Relaxed structures from a DFT study of the gas-phase abstraction NbF5 + H → NbF4 + HF

They can include metastable forms and fragments. Learned potentials proposed many of the starting structures.

The products' complex (5 F, 1 H and 1 Nb atoms, doublet), relaxed in ωB97X-D3(BJ):
7
pbc="F F F"
Nb 0.223 -0.215 0.553
F 0.074 0.57 -1.709
F 0.445 -0.836 2.305
F 1.058 1.432 0.794
F 0.65 -1.812 -0.305
F -1.591 0.17 0.087
H -0.861 0.691 -1.725

The reactants' complex (5 F, 1 H and 1 Nb atoms, doublet), relaxed in ωB97X-D3(BJ):
7
pbc="F F F"
Nb 0.356 0.155 -0.378
F 0.575 1.636 0.737
F 0.923 -0.942 0.978
F 1.577 0.852 -1.553
F 0.13 -1.332 -1.484
F -1.42 0.566 -0.574
H -2.141 -0.935 2.274
